Relaxed point defects in Al2NO2Li (Cmc21)

Each is one defect in a periodic cell, named by the atoms that it adds and removes. Nearby atoms may have rearranged, and its site needn't be the most stable one. Unless it was free, the lattice is the bulk crystal's, which may come from another functional.

One N vacancy (Al24Li12N11O24, charge -3), loosely relaxed in r2SCAN+rVV10:
71
Lattice="1.5224 -8.0641 4.9137 1.5224 -8.0641 -4.9137 9.1347 0 4.9137" pbc="T T T"
O 1.524 -6.164 -3.344
O 3.049 -9.035 -2.935
Li 2.965 -7.115 -2.46
N 3.047 -12.565 -0.794
O 4.561 -9.951 -0.671
O 7.583 -9.984 -0.664
N 4.458 -4.485 -0.64
O 6.049 -7.036 -0.463
O 3.035 -7.116 -0.42
Al 3.044 -14.327 -0.184
Al 4.55 -11.66 -0.137
Al 2.79 -3.524 -0.062
Li 3.026 -8.97 0.02
Li 6.058 -8.955 -0.004
Li 9.103 -8.943 -0.008
Al 7.59 -6.258 0.003
Al 1.478 -6.17 0.024
Al 4.5 -6.24 0.016
N 4.574 -11.629 1.726
O 6.089 -14.22 1.785
N 7.587 -11.621 1.82
O 7.608 -6.156 1.779
O 4.588 -6.139 1.792
N 6.112 -3.57 1.818
N 10.591 -11.573 1.855
O 1.527 -6.327 1.935
N 3.129 -3.5 1.879
O 3.058 -9.108 2.006
O 6.088 -9.075 1.97
O 9.111 -9.029 1.986
O 4.596 -0.963 2.01
Al 1.526 -4.514 2.142
Al 6.033 -12.541 2.391
Al 9.124 -12.524 2.39
Al 10.649 -9.842 2.44
Li 3.082 -7.228 2.422
Al 4.586 -4.47 2.405
Al 7.676 -4.479 2.394
Li 7.603 -15.206 2.457
Al 3.027 -12.605 2.467
Al 4.564 -9.924 2.5
Al 7.609 -9.861 2.466
Li 6.097 -7.175 2.45
Li 9.204 -7.105 2.47
Al 3.052 -1.77 2.467
Al 6.096 -1.819 2.475
O 7.632 -9.998 4.239
O 10.664 -9.963 4.218
N 9.083 -12.578 4.263
O 4.733 -9.867 4.264
N 4.614 -4.517 4.277
N 7.704 -4.483 4.27
O 9.016 -1.862 4.259
O 10.595 -15.132 4.376
O 3.095 -7.079 4.383
O 6.125 -7.024 4.445
O 9.097 -7.182 4.511
Al 10.672 -11.661 4.764
Al 9.46 -3.621 4.813
Al 7.549 -11.66 4.854
Li 3.053 -9.011 4.857
Li 9.16 -9.009 4.93
Li 6.174 -8.913 4.922
Al 4.58 -6.27 4.919
Al 7.671 -6.236 4.926
Al 6.151 -3.59 4.858
N 10.647 -11.619 6.622
O 7.585 -6.132 6.705
O 9.133 -9.118 6.896
Li 9.1 -7.225 7.319
Al 10.674 -9.923 7.41

One N vacancy (Al24Li12N11O24, charge -2, atomic moments summing to 0.4 μB), loosely relaxed in r2SCAN+rVV10:
71
Lattice="1.5224 -8.0641 4.9137 1.5224 -8.0641 -4.9137 9.1347 0 4.9137" pbc="T T T"
O 1.522 -6.215 -3.34
O 3.047 -9.049 -2.921
Li 2.992 -7.139 -2.471
Al 1.517 -4.625 -2.437
N 3.045 -12.573 -0.755
O 4.566 -9.972 -0.655
O 7.6 -9.982 -0.661
N 4.459 -4.483 -0.625
O 6.063 -7.038 -0.469
O 3.067 -7.136 -0.432
Al 3.044 -14.343 -0.166
Al 4.556 -11.669 -0.098
Al 1.512 -6.196 -0.108
Li 3.037 -8.981 0.017
Li 6.069 -8.956 -0.008
Li 9.105 -8.932 -0.007
Al 7.599 -6.26 -0.004
Al 4.523 -6.247 0.017
Al 2.817 -3.506 -0.045
O 6.082 -14.225 1.776
N 4.551 -11.652 1.775
N 7.585 -11.626 1.83
O 1.526 -6.208 1.772
O 7.616 -6.16 1.775
O 4.589 -6.139 1.792
N 6.112 -3.568 1.829
N 10.599 -11.579 1.861
N 3.112 -3.511 1.871
O 3.05 -9.102 1.993
O 6.084 -9.082 1.966
O 9.114 -9.044 1.995
O 4.588 -0.977 2.014
Al 1.526 -4.47 2.229
Al 6.041 -12.553 2.405
Al 9.12 -12.53 2.402
Li 3.054 -7.197 2.369
Li 6.096 -7.18 2.444
Al 4.584 -4.474 2.409
Al 7.663 -4.489 2.405
Li 7.605 -15.214 2.451
Al 4.561 -9.911 2.481
Al 7.604 -9.865 2.471
Al 10.648 -9.843 2.47
Li 9.18 -7.134 2.452
Al 3.051 -1.777 2.483
Al 6.1 -1.811 2.477
O 7.617 -9.991 4.245
O 10.66 -9.977 4.246
O 9.041 -1.832 4.247
O 10.608 -15.125 4.345
N 9.089 -12.572 4.277
O 4.685 -9.881 4.25
O 3.085 -7.066 4.349
N 4.611 -4.51 4.284
N 7.717 -4.478 4.286
O 6.12 -7.028 4.439
O 9.099 -7.153 4.493
Al 10.667 -11.668 4.809
Al 7.553 -11.654 4.865
Li 3.051 -8.973 4.865
Li 9.145 -8.995 4.921
Li 6.145 -8.922 4.919
Al 4.576 -6.269 4.908
Al 7.655 -6.241 4.929
Al 6.148 -3.586 4.867
Al 9.385 -3.529 4.857
N 10.674 -11.651 6.68
O 7.589 -6.132 6.705
O 9.141 -9.113 6.884
Li 9.129 -7.196 7.27
Al 10.672 -9.915 7.392

One Al vacancy (Al23Li12N12O24, charge -2, atomic moments summing to 0.7 μB), loosely relaxed in r2SCAN+rVV10:
71
Lattice="1.5224 -8.0641 4.9137 1.5224 -8.0641 -4.9137 9.1347 0 4.9137" pbc="T T T"
O 1.525 -6.16 -3.361
O 3.041 -9.115 -2.975
Li 2.98 -7.15 -2.46
N 1.524 -4.32 -0.784
O 4.602 -9.965 -0.678
N 3.045 -12.43 -0.577
O 3.264 -7.185 -0.622
N 4.599 -4.513 -0.636
O 6.147 -7.045 -0.48
Al 3.046 -14.331 -0.358
Al 4.577 -11.608 -0.04
Li 9.127 -8.957 -0.021
Li 3.007 -8.88 -0.047
Li 6.08 -8.916 -0.022
Al 4.575 -6.308 -0.023
Al 7.64 -6.262 0.015
Al 3.092 -3.61 -0.05
O 6.101 -14.189 1.778
N 4.591 -11.614 1.829
N 7.615 -11.612 1.823
O 4.597 -6.146 1.766
O 7.601 -6.123 1.775
N 3.037 -3.574 1.812
N 6.08 -3.557 1.822
O 9.142 -9.109 1.931
O 3.052 -9.104 1.992
O 6.1 -9.066 1.997
O 4.561 -1.01 1.969
Al 3.047 -12.625 2.249
Al 6.1 -12.55 2.412
Al 9.139 -12.562 2.392
Li 3.06 -7.185 2.354
Li 9.201 -7.147 2.45
Al 4.559 -4.501 2.396
Al 7.604 -4.484 2.408
Li 7.588 -15.23 2.457
Al 4.577 -9.867 2.475
Al 10.657 -9.87 2.451
Al 7.631 -9.849 2.481
Li 6.113 -7.159 2.46
O 1.526 -6.207 2.526
Al 1.523 -4.483 2.468
Al 3.036 -1.796 2.467
Al 6.08 -1.8 2.463
O 4.586 -10 4.25
O 7.615 -9.999 4.248
O 10.631 -9.966 4.22
O 6.071 -1.921 4.238
O 9.13 -1.935 4.245
N 9.151 -12.563 4.269
O 8.902 -7.186 4.285
N 4.551 -4.5 4.273
N 7.577 -4.505 4.275
O 10.596 -15.188 4.431
O 3.107 -7.128 4.432
O 6.031 -7.05 4.434
Al 7.626 -11.655 4.86
Al 10.646 -11.604 4.87
Li 3.051 -8.963 4.899
Li 6.112 -8.932 4.882
Li 9.169 -8.869 4.879
Al 4.541 -6.265 4.932
Al 7.599 -6.302 4.889
Al 6.074 -3.582 4.862
Al 9.09 -3.61 4.861
N 10.638 -11.614 6.741
O 7.577 -6.144 6.678
N 9.145 -3.585 6.721
O 9.127 -9.094 6.901
Li 9.121 -7.177 7.263
Al 10.654 -9.862 7.384

One interstitial O atom (Al24Li12N12O25, charge -1, atomic moments summing to 0.9 μB), loosely relaxed in r2SCAN+rVV10:
73
Lattice="1.5224 -8.0641 4.9137 1.5224 -8.0641 -4.9137 9.1347 0 4.9137" pbc="T T T"
O 1.522 -6.034 -3.064
O 3.252 -9.09 -2.711
Li 3.011 -7.196 -2.487
N 3.05 -12.65 -0.639
O 4.677 -10.057 -0.606
N 1.525 -4.49 -0.639
N 4.556 -4.538 -0.637
O 3.037 -7.062 -0.478
O 6.081 -7.074 -0.491
Li 3.084 -8.989 -0.154
Li 9.209 -8.967 -0.08
Al 3.045 -3.584 -0.052
Al 4.563 -11.728 -0.04
Li 6.143 -8.974 0.009
Al 1.522 -6.253 -0.019
Al 4.56 -6.294 0.002
Al 7.602 -6.259 -0.032
Al 3.043 -14.543 0.123
O 10.656 -8.309 1.069
O 7.618 -6.154 1.747
O 6.084 -14.239 1.772
N 4.574 -11.618 1.832
N 7.575 -11.639 1.81
N 10.662 -11.547 1.785
O 4.589 -6.182 1.776
O 1.513 -6.126 1.75
N 3.083 -3.589 1.824
N 6.1 -3.589 1.83
O 3.035 -9.058 1.915
O 6.033 -9.064 1.99
O 4.633 -1.02 1.999
O 8.943 -9.088 2.214
Li 7.618 -15.246 2.43
Al 6.071 -12.583 2.4
Al 3.03 -12.473 2.404
Al 9.142 -12.497 2.375
Al 4.525 -9.858 2.448
Al 10.667 -9.687 2.363
Li 3.029 -7.162 2.411
Li 6.118 -7.189 2.434
Li 9.162 -7.186 2.421
Al 1.517 -4.471 2.404
Al 4.585 -4.529 2.406
Al 7.637 -4.497 2.377
Al 6.144 -1.817 2.447
Al 7.481 -9.92 2.53
Al 3.178 -1.87 2.542
O 9.127 -2.003 4.08
N 9.12 -12.562 4.245
O 4.531 -9.988 4.23
O 10.67 -9.982 4.184
O 6.138 -1.934 4.225
O 7.494 -10.029 4.301
N 4.59 -4.542 4.276
N 7.616 -4.526 4.258
O 10.602 -15.122 4.362
O 3.101 -7.064 4.373
O 6.115 -7.087 4.443
O 9.14 -7.052 4.428
Li 9.105 -8.981 4.745
Al 10.678 -11.658 4.785
Li 2.967 -8.976 4.835
Al 6.093 -3.593 4.848
Al 9.134 -3.585 4.831
Al 7.598 -11.686 4.874
Li 6.04 -8.968 4.937
Al 4.589 -6.293 4.91
Al 7.624 -6.272 4.917
N 10.644 -11.618 6.66
O 7.614 -6.112 6.685
O 9.133 -9.052 6.817
Al 10.647 -9.865 7.256
Li 9.137 -7.151 7.317

One interstitial N atom (Al24Li12N13O24, charge +3), loosely relaxed in r2SCAN+rVV10:
73
Lattice="1.5224 -8.0641 4.9137 1.5224 -8.0641 -4.9137 9.1347 0 4.9137" pbc="T T T"
O 1.499 -6.225 -3.258
O 3.048 -9.046 -2.93
Li 3.02 -7.15 -2.496
N 2.083 -4.919 -1.167
O 4.626 -9.944 -0.692
N 4.58 -4.515 -0.647
N 3.062 -12.551 -0.526
O 6.094 -7.056 -0.5
N 1.301 -4.445 -0.493
O 3.051 -7.14 -0.419
Al 3.047 -14.457 -0.121
Al 4.678 -11.596 -0.138
Li 3.142 -9.056 -0.036
Li 6.139 -8.929 -0.022
Li 9.083 -8.917 -0.017
Al 4.585 -6.295 0.015
Al 7.613 -6.282 0.011
Al 3.474 -3.294 0.111
Al 1.522 -6.94 0.355
Al 3.056 -12.549 1.616
O 6.066 -14.211 1.789
N 4.603 -11.584 1.752
N 7.624 -11.625 1.791
O 4.579 -6.159 1.773
O 7.635 -6.146 1.782
N 6.102 -3.561 1.797
N 10.662 -11.593 1.893
O 3.029 -9.036 1.932
O 1.526 -6.176 1.898
N 3.048 -3.55 1.851
O 4.575 -1.021 1.906
O 6.088 -9.056 1.96
O 9.123 -9.071 1.969
Li 7.607 -15.232 2.421
Al 9.113 -12.569 2.404
Al 6.1 -12.543 2.369
Al 7.595 -9.866 2.436
Al 4.561 -9.828 2.417
Li 6.119 -7.168 2.431
Li 9.137 -7.172 2.418
Al 1.525 -4.474 2.45
Al 4.615 -4.519 2.404
Al 7.638 -4.485 2.38
Al 6.1 -1.792 2.433
Al 10.655 -9.789 2.49
Li 3.18 -7.196 2.516
Al 3.053 -1.731 2.472
O 7.544 -10.03 4.22
O 4.545 -9.932 4.205
O 6.116 -1.928 4.209
O 9.151 -1.87 4.229
N 9.148 -12.59 4.256
O 10.643 -9.891 4.262
N 4.596 -4.532 4.253
N 7.643 -4.498 4.268
O 10.624 -15.154 4.382
O 3.088 -7.09 4.398
O 6.113 -7.033 4.418
O 9.144 -7.115 4.471
Al 7.676 -11.679 4.845
Al 10.588 -11.573 4.786
Li 6.124 -8.857 4.844
Al 6.075 -3.585 4.834
Li 9.004 -9.038 4.863
Li 3.056 -8.939 4.918
Al 4.585 -6.282 4.928
Al 7.624 -6.265 4.92
Al 8.867 -3.377 5.01
N 10.649 -11.595 6.677
O 7.619 -6.147 6.683
O 9.153 -9.046 6.845
Al 10.664 -9.852 7.354
Li 9.003 -7.201 7.422

One interstitial N atom (Al24Li12N13O24, charge -3), relaxed in r2SCAN+rVV10:
73
Lattice="1.5224 -8.0641 4.9137 1.5224 -8.0641 -4.9137 9.1347 0 4.9137" pbc="T T T"
O 1.514 -6.125 -3.096
O 2.972 -9.136 -2.975
Li 2.946 -7.256 -2.457
O 4.548 -9.997 -0.702
N 3.118 -12.638 -0.6
N 4.494 -4.582 -0.606
N 1.471 -4.451 -0.601
O 3.018 -7.063 -0.462
O 6.067 -7.087 -0.46
Li 3.019 -8.992 -0.118
Al 3.059 -14.37 0.048
Al 4.611 -11.66 -0.046
Li 6.085 -8.986 -0.049
Al 7.616 -6.303 0.001
Al 3.012 -3.584 -0.047
Al 4.545 -6.302 0.058
Al 1.528 -6.189 0.064
N 9.135 -10.252 0.97
N 6.088 -3.594 1.723
O 5.997 -14.308 1.8
N 4.538 -11.645 1.829
O 3.139 -9.079 1.845
O 1.648 -6.222 1.838
O 4.603 -6.175 1.833
O 7.604 -6.133 1.768
N 3.089 -3.589 1.833
O 4.481 -1.007 1.846
O 6.163 -9.109 1.937
N 7.481 -11.789 1.954
Al 10.435 -9.876 2.35
Al 6.035 -1.817 2.263
Li 7.56 -15.269 2.429
Al 5.999 -12.646 2.439
Al 9.121 -12.551 2.394
Al 2.999 -12.513 2.442
Al 4.637 -9.887 2.432
Al 7.833 -9.863 2.351
Li 6.167 -7.22 2.449
Al 4.625 -4.48 2.445
Al 7.602 -4.455 2.379
Al 2.988 -1.825 2.432
Li 3.107 -7.238 2.468
Al 1.614 -4.563 2.455
Li 9.117 -6.953 2.614
O 9.141 -8.671 2.772
O 5.886 -1.905 3.985
O 9.338 -1.9 3.988
O 7.553 -10.056 4.226
O 10.712 -10.067 4.223
O 4.597 -9.989 4.211
N 7.599 -4.49 4.232
N 9.13 -12.637 4.268
N 4.628 -4.481 4.315
O 10.672 -15.136 4.414
O 6.09 -7.048 4.438
O 3.067 -7.081 4.451
Li 7.618 -0.96 4.475
Li 9.136 -8.921 4.61
O 9.125 -6.924 4.635
Al 7.584 -11.712 4.762
Al 10.679 -11.718 4.769
Li 6.109 -8.97 4.798
Li 3.059 -8.981 4.869
Al 4.58 -6.238 4.934
Al 7.576 -6.186 4.957
Al 8.946 -3.352 5.003
Al 6.278 -3.344 5.009
N 10.648 -11.656 6.644
O 7.537 -6.184 6.732
O 9.135 -9.086 6.826
N 9.249 -3.749 6.861
Al 10.712 -9.878 7.182
Li 9.14 -7.167 7.237

One interstitial N atom (Al24Li12N13O24, charge -2, atomic moments summing to 0.8 μB), loosely relaxed in r2SCAN+rVV10:
73
Lattice="1.5224 -8.0641 4.9137 1.5224 -8.0641 -4.9137 9.1347 0 4.9137" pbc="T T T"
O 1.522 -6.124 -3.099
O 2.971 -9.132 -2.98
Li 2.971 -7.236 -2.464
O 4.546 -9.993 -0.703
N 3.1 -12.627 -0.608
N 4.512 -4.567 -0.615
N 1.473 -4.449 -0.604
O 3.021 -7.057 -0.466
O 6.069 -7.086 -0.456
Al 4.6 -11.655 -0.054
Li 3.023 -8.982 -0.101
Li 6.071 -8.98 -0.055
Al 3.022 -3.58 -0.053
Al 3.059 -14.362 0.044
Al 7.614 -6.314 0.024
Al 4.548 -6.294 0.05
Al 1.529 -6.197 0.056
N 9.133 -10.298 0.952
N 6.083 -3.588 1.747
O 6.025 -14.283 1.795
N 4.561 -11.639 1.824
O 1.617 -6.2 1.831
O 4.592 -6.168 1.826
O 7.605 -6.142 1.785
N 3.064 -3.585 1.827
N 7.549 -11.766 1.935
N 10.709 -11.788 1.931
O 3.128 -9.075 1.865
O 6.162 -9.113 1.932
O 4.485 -1.01 1.863
Al 6.036 -1.81 2.284
Li 7.56 -15.277 2.436
Al 6.035 -12.623 2.43
Al 9.124 -12.624 2.433
Al 3.02 -12.515 2.434
Al 4.631 -9.881 2.433
Al 7.784 -9.858 2.388
Al 10.481 -9.87 2.386
Li 6.148 -7.213 2.447
Al 1.579 -4.543 2.446
Al 4.605 -4.48 2.434
Al 7.603 -4.463 2.381
Al 2.99 -1.822 2.432
Li 3.091 -7.219 2.461
Li 9.128 -6.96 2.603
O 9.139 -8.7 2.701
O 5.921 -1.886 4.021
O 9.3 -1.884 4.027
O 7.557 -10.054 4.229
O 10.707 -10.063 4.226
O 4.594 -9.985 4.21
N 7.6 -4.502 4.235
N 9.133 -12.643 4.291
N 4.626 -4.474 4.31
O 10.671 -15.147 4.433
O 3.065 -7.07 4.448
O 6.088 -7.053 4.432
Li 7.614 -0.941 4.422
Li 9.137 -8.913 4.602
O 9.131 -6.94 4.602
Al 7.592 -11.706 4.792
Al 10.674 -11.71 4.798
Li 6.102 -8.968 4.815
Li 3.068 -8.968 4.861
Al 4.581 -6.24 4.929
Al 7.58 -6.21 4.947
Al 6.225 -3.405 4.954
Al 8.995 -3.414 4.952
N 10.655 -11.651 6.669
O 7.548 -6.218 6.726
O 9.135 -9.084 6.844
Al 10.709 -9.873 7.204
Li 9.145 -7.178 7.243

One interstitial Al atom (Al25Li12N12O24, charge +3), relaxed in r2SCAN+rVV10:
73
Lattice="1.5224 -8.0641 4.9137 1.5224 -8.0641 -4.9137 9.1347 0 4.9137" pbc="T T T"
O 1.524 -6.163 -3.128
O 3.121 -9.061 -2.996
Li 3.039 -7.172 -2.465
N 3.067 -12.597 -0.656
O 4.687 -9.993 -0.738
N 1.465 -4.569 -0.646
N 4.561 -4.476 -0.614
O 7.595 -9.948 -0.486
O 3.016 -7.065 -0.477
O 6.085 -7.049 -0.405
Al 4.59 -11.673 -0.098
Li 3.12 -8.961 -0.077
Al 2.998 -3.624 -0.06
Al 3.086 -14.341 0.01
Al 4.536 -6.253 0.021
Al 7.61 -6.235 0.045
Li 6.054 -8.919 0.066
Li 9.151 -8.917 0.06
Al 1.504 -6.306 0.058
O 6.113 -14.22 1.844
N 4.555 -11.651 1.777
O 1.516 -6.168 1.814
O 4.556 -6.165 1.797
O 7.611 -6.131 1.831
N 3.069 -3.553 1.812
N 7.614 -11.614 1.901
O 2.982 -9.048 1.9
N 6.071 -3.545 1.864
O 4.761 -0.94 1.915
O 6.036 -9.072 2.148
O 9.181 -9.069 2.143
Li 6.085 -7.141 2.293
Li 9.137 -7.14 2.279
Al 3.028 -12.562 2.384
Al 6.065 -12.543 2.432
Al 9.153 -12.532 2.446
Al 4.442 -9.924 2.391
Al 10.776 -9.912 2.401
Li 3.054 -7.177 2.45
Al 1.541 -4.488 2.391
Al 4.563 -4.518 2.423
Al 7.613 -4.45 2.381
Al 3.111 -1.786 2.401
Al 7.609 -9.856 2.458
Li 7.566 -15.143 2.597
Al 6.082 -1.916 2.699
Li 5.794 -8.954 4.147
Li 9.409 -8.944 4.147
O 4.403 -10.058 4.172
O 10.805 -10.027 4.176
O 9.047 -1.858 4.171
N 9.127 -12.528 4.312
N 4.621 -4.569 4.307
N 7.593 -4.402 4.256
O 7.604 -9.783 4.371
O 10.654 -15.115 4.5
O 3.095 -7.088 4.453
O 6.261 -7.21 4.665
O 8.967 -7.208 4.653
Al 9.143 -3.522 4.813
Al 10.705 -11.658 4.851
Al 7.592 -11.618 4.905
Li 2.996 -8.956 4.853
Al 7.621 -6.042 4.918
Al 6.066 -3.58 4.949
Al 4.587 -6.309 5.002
Al 7.601 -8.387 5.633
N 10.644 -11.588 6.721
O 7.612 -6.175 6.708
N 9.144 -3.579 6.688
O 8.929 -9.004 6.827
Al 10.599 -9.818 7.303
Li 9.188 -7.077 7.497

One interstitial Al atom (Al25Li12N12O24, charge +2, atomic moments summing to 0.6 μB), loosely relaxed in r2SCAN+rVV10:
73
Lattice="1.5224 -8.0641 4.9137 1.5224 -8.0641 -4.9137 9.1347 0 4.9137" pbc="T T T"
O 1.536 -6.132 -3.148
O 3.106 -9.057 -2.975
Li 3.041 -7.161 -2.484
N 3.05 -12.566 -0.657
O 4.63 -9.954 -0.692
N 1.528 -4.48 -0.649
N 4.561 -4.484 -0.609
O 3.055 -7.05 -0.501
O 7.608 -10.004 -0.379
O 6.091 -7.056 -0.447
Al 4.565 -11.635 -0.078
Al 3.032 -3.562 -0.051
Al 3.052 -14.317 -0.003
Li 3.071 -8.932 -0.049
Al 4.557 -6.257 0.012
Al 7.618 -6.257 0.016
Al 1.562 -6.226 -0.005
Li 6.051 -8.915 0.088
Li 9.171 -8.918 0.086
O 6.094 -14.211 1.8
N 4.56 -11.629 1.793
O 4.541 -6.159 1.782
O 7.616 -6.157 1.786
O 1.525 -6.145 1.772
N 3.065 -3.54 1.824
N 7.61 -11.64 1.921
O 2.977 -9.061 1.934
N 6.088 -3.589 1.88
O 4.749 -1.051 2.035
O 6.052 -9.061 2.126
O 9.17 -9.065 2.127
Al 6.061 -12.553 2.436
Al 3.039 -12.543 2.393
Al 9.16 -12.536 2.444
Al 4.466 -9.904 2.411
Al 7.61 -9.878 2.435
Al 10.755 -9.905 2.415
Li 3.031 -7.171 2.434
Li 6.075 -7.088 2.368
Li 9.158 -7.09 2.357
Al 1.534 -4.48 2.386
Al 4.549 -4.518 2.424
Al 7.625 -4.514 2.426
Al 3.081 -1.794 2.448
Li 7.591 -15.139 2.526
Al 6.088 -2.017 2.823
Li 5.826 -8.802 4.083
Li 9.397 -8.801 4.101
O 4.479 -9.986 4.194
O 10.745 -9.998 4.197
O 9.063 -1.896 4.219
N 9.14 -12.549 4.311
O 7.608 -9.897 4.346
O 9.192 -6.983 4.343
N 4.565 -4.498 4.298
N 7.602 -4.509 4.301
O 3.035 -7.065 4.425
O 6.042 -6.998 4.378
O 10.657 -15.129 4.456
Al 9.132 -3.576 4.835
Al 7.609 -11.68 4.908
Al 10.68 -11.643 4.862
Li 3.009 -8.942 4.866
Al 4.524 -6.251 4.938
Al 7.625 -6.271 4.916
Al 6.084 -3.673 4.987
Al 7.604 -8.709 5.747
N 10.637 -11.613 6.737
O 7.619 -6.132 6.724
N 9.143 -3.566 6.707
O 8.949 -9.123 6.943
Al 10.616 -9.865 7.359
Li 9.168 -7.084 7.425

O in place of one Li atom (Al24Li11N12O25, charge -3), relaxed in r2SCAN+rVV10:
72
Lattice="1.5224 -8.0641 4.9137 1.5224 -8.0641 -4.9137 9.1347 0 4.9137" pbc="T T T"
O 1.244 -6.035 -3.008
O 3.04 -9.09 -2.912
Li 2.987 -7.112 -2.809
O 4.579 -10.04 -0.739
N 4.574 -4.524 -0.742
N 2.973 -12.544 -0.65
O 3.049 -7.061 -0.596
O 6.091 -7.102 -0.609
N 1.499 -4.501 -0.632
Al 4.561 -11.693 -0.058
Li 3.054 -8.965 -0.087
Li 6.058 -8.995 -0.058
Al 4.574 -6.286 -0.134
Al 3.056 -3.667 -0.089
Li 9.119 -8.942 -0.039
Al 1.576 -6.275 -0.012
Al 7.523 -6.259 -0.003
Al 2.869 -14.243 0.141
O 4.705 -6.038 1.561
O 6.167 -14.228 1.717
O 1.476 -6.105 1.731
N 4.552 -11.638 1.782
N 7.621 -11.635 1.766
N 10.652 -11.576 1.808
O 2.963 -9.214 1.769
O 7.527 -6.144 1.768
N 3.036 -3.592 1.79
N 6.068 -3.53 1.792
O 6.133 -9.078 1.862
O 4.548 -1.024 1.945
O 9.114 -9.06 1.956
Li 7.659 -15.216 2.262
Al 6.057 -12.567 2.297
Al 9.138 -12.499 2.412
Al 3.022 -12.439 2.413
Al 7.581 -9.882 2.405
Al 10.645 -9.83 2.448
Al 1.512 -4.493 2.387
Al 4.551 -4.522 2.35
Al 7.581 -4.487 2.384
Al 3.033 -1.832 2.408
Al 6.058 -1.798 2.448
Li 5.931 -7.173 2.536
Li 9.011 -7.161 2.492
Al 4.506 -9.383 2.634
O 4.452 -7.846 3.51
O 7.586 -9.981 4.187
O 10.589 -9.955 4.217
N 4.549 -4.605 4.212
O 6.076 -1.963 4.217
O 9.131 -1.867 4.197
N 9.098 -12.546 4.281
O 4.562 -10.121 4.276
N 7.654 -4.474 4.263
O 9.191 -7.071 4.446
O 10.567 -15.109 4.462
Li 3.11 -8.8 4.715
O 6.323 -6.994 4.659
Al 4.529 -6.526 4.743
Al 7.556 -11.639 4.826
Li 5.996 -8.872 4.794
Al 6.059 -3.657 4.81
Al 9.156 -3.52 4.844
Al 10.616 -11.603 4.862
Li 9.077 -8.933 4.883
O 2.809 -6.997 5.032
Al 7.761 -6.191 5.008
N 10.582 -11.59 6.724
O 7.752 -6.09 6.777
O 9.082 -9.036 6.89
Al 10.627 -9.83 7.325
Li 9.228 -7.146 7.397

O in place of one Li atom (Al24Li11N12O25, charge -2, atomic moments summing to 0.9 μB), loosely relaxed in r2SCAN+rVV10:
72
Lattice="1.5224 -8.0641 4.9137 1.5224 -8.0641 -4.9137 9.1347 0 4.9137" pbc="T T T"
O 1.334 -6.041 -3.055
O 3.042 -9.087 -2.944
Li 2.981 -7.124 -2.77
O 4.569 -10.007 -0.72
N 4.567 -4.513 -0.729
N 2.989 -12.54 -0.645
O 3.033 -7.056 -0.58
O 6.075 -7.09 -0.582
N 1.5 -4.494 -0.64
Al 4.553 -11.66 -0.059
Li 6.069 -8.979 -0.053
Al 4.554 -6.274 -0.112
Al 3.049 -3.65 -0.077
Li 3.045 -8.94 -0.04
Li 9.122 -8.941 -0.037
Al 1.55 -6.27 -0.009
Al 7.531 -6.256 -0.014
Al 2.891 -14.257 0.091
O 4.68 -6.029 1.589
O 6.119 -14.202 1.705
O 1.453 -6.1 1.735
N 4.554 -11.558 1.804
N 7.616 -11.627 1.775
N 10.644 -11.587 1.81
O 7.555 -6.137 1.759
N 3.029 -3.576 1.798
N 6.07 -3.527 1.796
O 2.977 -9.159 1.857
O 6.143 -9.072 1.895
O 9.13 -9.051 1.956
O 4.55 -1.013 1.961
Li 7.616 -15.214 2.316
Al 6.057 -12.541 2.314
Al 9.131 -12.519 2.4
Al 3.025 -12.444 2.408
Al 7.611 -9.873 2.416
Al 10.651 -9.836 2.447
Li 5.97 -7.16 2.409
Al 1.508 -4.489 2.388
Al 4.548 -4.496 2.358
Al 7.585 -4.478 2.379
Al 3.031 -1.819 2.426
Li 9.056 -7.149 2.466
Al 6.066 -1.791 2.454
Al 4.541 -9.593 2.563
O 4.484 -7.822 3.457
O 7.608 -9.985 4.196
O 10.616 -9.951 4.218
N 4.539 -4.581 4.225
O 6.074 -1.953 4.223
O 9.121 -1.892 4.215
N 9.107 -12.55 4.272
O 4.593 -10.082 4.29
N 7.625 -4.499 4.259
O 10.571 -15.107 4.444
O 9.165 -7.068 4.429
O 6.246 -7.064 4.587
Al 7.569 -11.645 4.83
Li 3.09 -8.902 4.812
Al 4.515 -6.454 4.776
Al 6.059 -3.638 4.82
Al 9.135 -3.55 4.847
Al 10.622 -11.602 4.856
Li 6.076 -8.957 4.877
Li 9.103 -8.938 4.885
O 2.825 -7.046 4.873
Al 7.702 -6.231 4.967
N 10.597 -11.585 6.722
O 7.68 -6.113 6.735
O 9.089 -9.034 6.892
Al 10.624 -9.825 7.35
Li 9.192 -7.146 7.374
